Relaxed crystal structures

Ir2(SO4)3 (R-3), relaxed in HSE06:
{"group": "R-3", "cell": {"a": 8.194, "c": 22.186}, "sites": [["Ir", "6c", 0, 0, 0.1526], ["Ir", "6c", 0, 0, 0.3564], ["S", "18f", 0.2907, -0.003, 0.2494], ["O", "18f", 0.1441, -0.0919, 0.2023], ["O", "18f", 0.2109, -0.0003, 0.308], ["O", "18f", 0.4329, 0.192, 0.2345], ["O", "18f", 0.3807, -0.1194, 0.2541]]}

RuSO4 (Cmcm), relaxed in HSE06:
{"group": "Cmcm", "cell": {"a": 5.153, "b": 8.11, "c": 6.514}, "sites": [["Ru", "4a", 0, 0, 0], ["S", "4c", 0, 0.3492, 0.25], ["O", "8f", 0, 0.2548, 0.0618], ["O", "8g", 0.2356, 0.4603, 0.25]]}

Mg3Ru(SO4)4 (Cmcm), relaxed in HSE06:
{"group": "Cmcm", "cell": {"a": 10.334, "b": 15.968, "c": 6.532}, "sites": [["Ru", "4a", 0, 0, 0], ["Mg", "4b", 0, 0.5, 0], ["Mg", "8d", 0.25, 0.25, 0], ["S", "4c", 0, 0.1775, 0.25], ["S", "4c", 0, 0.6733, 0.25], ["S", "8g", 0.2502, 0.4234, 0.25], ["O", "8f", 0, 0.1287, 0.0626], ["O", "8f", 0, 0.6227, 0.0655], ["O", "16h", 0.2508, 0.3735, 0.065], ["O", "8g", 0.1171, 0.2325, 0.25], ["O", "8g", 0.1172, 0.7279, 0.25], ["O", "8g", 0.3686, 0.4788, 0.25], ["O", "8g", 0.1337, 0.4786, 0.25]]}

Mg3Ru(SO4)4 (C2/m), relaxed in HSE06:
{"group": "C2/m", "cell": {"a": 7.998, "b": 5.187, "c": 12.976, "beta": 89.77}, "sites": [["Ru", "2a", 0, 0, 0], ["Mg", "4i", 0.0016, 0, 0.2483], ["Mg", "2c", 0, 0, 0.5], ["S", "4i", 0.3504, 0, 0.1213], ["S", "4i", 0.654, 0, 0.3744], ["O", "4i", 0.2591, 0, 0.0252], ["O", "4i", 0.2456, 0, 0.2125], ["O", "4i", 0.756, 0, 0.2817], ["O", "4i", 0.7545, 0, 0.4673], ["O", "8j", 0.461, 0.2336, 0.1251], ["O", "8j", 0.5447, 0.2334, 0.3743]]}

Ir2(SO4)3 (P21/c), relaxed in HSE06:
{"group": "P2_1/n", "cell": {"a": 8.218, "b": 8.583, "c": 11.558, "beta": 91.07}, "sites": [["Ir", "4e", 0.2538, 0.4662, 0.3848], ["Ir", "4e", 0.2475, 0.037, 0.6139], ["S", "4e", 0.4599, 0.2487, 0.0105], ["S", "4e", 0.39, 0.1178, 0.3529], ["S", "4e", 0.398, 0.3815, 0.6541], ["O", "4e", 0.0498, 0.3706, 0.4495], ["O", "4e", 0.4375, 0.5739, 0.305], ["O", "4e", 0.1913, 0.68, 0.4461], ["O", "4e", 0.3431, 0.2721, 0.3079], ["O", "4e", 0.3828, 0.4043, 0.5294], ["O", "4e", 0.1173, 0.5041, 0.2419], ["O", "4e", 0.0533, 0.1868, 0.6111], ["O", "4e", 0.4401, 0.8811, 0.6032], ["O", "4e", 0.0835, 0.87, 0.5737], ["O", "4e", 0.3841, 0.2144, 0.6817], ["O", "4e", 0.2733, 0.0741, 0.4424], ["O", "4e", 0.2233, -0.0215, 0.7862]]}

La4O4TeS (P-3m1), relaxed in HSE06:
{"group": "P-3m1", "cell": {"a": 4.092, "c": 14.494}, "sites": [["S", "1a", 0, 0, 0], ["Te", "1b", 0, 0, 0.5], ["La", "2d", "1/3", "2/3", 0.1335], ["La", "2d", "1/3", "2/3", 0.6588], ["O", "2d", "1/3", "2/3", 0.2984], ["O", "2d", "1/3", "2/3", 0.8236]]}

Ir2(SO4)3 (Ia-3d), relaxed in HSE06:
{"group": "Ia-3d", "cell": {"a": 11.69}, "sites": [["Ir", "16a", 0, 0, 0], ["S", "24d", 0.375, 0, 0.25], ["O", "96h", 0.0501, 0.0474, 0.6603]]}

K6O(SO4)2 (Fm-3m), relaxed in HSE06:
{"group": "Fm-3m", "cell": {"a": 10.818}, "sites": [["O", "4a", 0, 0, 0], ["K", "24e", 0.2374, 0, 0], ["S", "8c", 0.25, 0.25, 0.25], ["O", "32f", 0.329, 0.329, 0.329]]}
